Relaxed surfaces of Dy2Pd2Si3 (Cmcm)

Miller indices refer to the conventional cell with roughly a = 4.2 Å, b = 17.8 Å, c = 6.9 Å. A slab's termination, or an adsorbate's site, needn't be the most stable one. Unless it was free, the lattice is the bulk crystal's, which may come from another functional.

A (112) slab (12 Dy, 12 Pd and 18 Si atoms), relaxed in RPBE:
42
Lattice="9.1733 0 0 -1.9105 10.7175 0 0 0 22.1606" pbc="T T F"
Si 7.656 4.167 7.855
Pd 4.429 8.963 7.925
Si 5.343 0.438 8.073
Dy 5.448 5.933 8.056
Si -0.482 9.875 8.188
Pd 5.631 2.896 8.313
Dy 8.201 1.033 8.428
Si 6.752 8.641 8.528
Dy 2.714 1.678 8.684
Pd 2.739 4.832 8.745
Dy -0.016 6.73 8.705
Si 0.527 3.686 8.832
Si 2.948 7.251 9.008
Pd 1.813 9.561 9.071
Si 4.362 3.592 10.342
Pd 5.303 1.119 10.476
Si 6.722 7.067 10.489
Dy 4.554 9.115 10.719
Si 0.555 2.072 10.782
Pd 4.466 6.078 10.891
Dy 7.27 4.057 10.962
Dy -0.962 9.76 11.198
Pd 1.841 7.739 11.27
Si 7.663 1.028 11.378
Dy 1.753 4.703 11.441
Pd 2.916 1.982 11.685
Si -0.415 6.751 11.672
Si 1.946 10.225 11.818
Pd 4.494 4.257 13.09
Si 3.36 6.567 13.153
Si 5.78 10.132 13.328
Pd 3.568 8.985 13.416
Dy 5.505 1.422 13.476
Dy 6.324 7.087 13.456
Si -0.445 5.176 13.632
Dy 0.017 2.067 13.733
Pd 2.587 0.204 13.848
Si 6.789 3.943 13.972
Si 2.875 2.663 14.087
Dy 0.859 7.885 14.105
Pd 1.879 4.855 14.236
Si -1.349 9.651 14.306

A (112) slab with CO added as an adsorbate (1 C, 12 Dy, 1 O, 12 Pd and 18 Si atoms), relaxed in RPBE with the first 21 atoms held:
44
Lattice="9.1733 0 0 -1.9105 10.7175 0 0 0 22.1606" pbc="T T F"
Si 7.656 4.167 6.605
Pd 4.429 8.963 6.675
Si 5.343 0.438 6.823
Dy 5.448 5.933 6.806
Si -0.482 9.875 6.938
Pd 5.631 2.896 7.063
Dy 8.201 1.033 7.178
Si 6.752 8.641 7.278
Dy 2.714 1.678 7.434
Pd 2.739 4.832 7.495
Dy -0.016 6.73 7.455
Si 0.527 3.686 7.582
Si 2.948 7.251 7.758
Pd 1.813 9.561 7.821
Si 4.362 3.592 9.092
Pd 5.303 1.119 9.226
Si 6.722 7.067 9.239
Si 0.555 2.072 9.532
Dy 4.554 9.115 9.469
Pd 4.466 6.078 9.641
Dy 7.27 4.057 9.712
Dy -0.965 9.77 9.946
Pd 1.846 7.728 10.033
Si 7.658 1.028 10.129
Dy 1.753 4.685 10.236
Pd 2.911 1.975 10.423
Si -0.404 6.77 10.431
Si 1.945 10.225 10.569
Pd 4.471 4.261 11.826
Si 3.343 6.571 11.877
Si 5.768 10.136 12.082
Dy 5.495 1.437 12.23
Dy 6.318 7.079 12.204
Pd 3.561 8.991 12.156
Si -0.445 5.146 12.288
Dy -0.002 2.082 12.481
Pd 2.563 0.214 12.582
Si 6.77 3.967 12.723
Si 2.847 2.689 12.804
Dy 0.86 7.883 12.966
Si -1.358 9.659 13.048
Pd 1.852 4.916 13.217
C 1.686 5.96 14.889
O 1.325 7.026 15.294

A (112) slab with CO added as an adsorbate (1 C, 12 Dy, 1 O, 12 Pd and 18 Si atoms), relaxed in RPBE with the first 21 atoms held:
44
Lattice="9.1733 0 0 -1.9105 10.7175 0 0 0 22.1606" pbc="T T F"
Si 7.656 4.167 6.605
Pd 4.429 8.963 6.675
Si 5.343 0.438 6.823
Dy 5.448 5.933 6.806
Si -0.482 9.875 6.938
Pd 5.631 2.896 7.063
Dy 8.201 1.033 7.178
Si 6.752 8.641 7.278
Dy 2.714 1.678 7.434
Pd 2.739 4.832 7.495
Dy -0.016 6.73 7.455
Si 0.527 3.686 7.582
Si 2.948 7.251 7.758
Pd 1.813 9.561 7.821
Si 4.362 3.592 9.092
Pd 5.303 1.119 9.226
Si 6.722 7.067 9.239
Si 0.555 2.072 9.532
Dy 4.554 9.115 9.469
Pd 4.466 6.078 9.641
Dy 7.27 4.057 9.712
Dy -0.962 9.767 9.946
Pd 1.844 7.729 10.026
Si 7.66 1.025 10.13
Dy 1.753 4.686 10.247
Pd 2.911 1.974 10.427
Si -0.41 6.762 10.419
Si 1.947 10.222 10.578
Pd 4.481 4.252 11.811
Si 3.352 6.551 11.895
Si 5.779 10.133 12.09
Dy 5.503 1.432 12.234
Dy 6.325 7.079 12.203
Pd 3.573 8.977 12.162
Si -0.427 5.148 12.304
Dy 0.003 2.079 12.48
Pd 2.574 0.22 12.596
Si 6.781 3.967 12.719
Si 2.85 2.704 12.8
Dy 0.871 7.864 12.873
Si -1.341 9.646 13.052
Pd 1.85 4.912 13.287
C 1.981 5.181 15.235
O 2.038 5.31 16.385
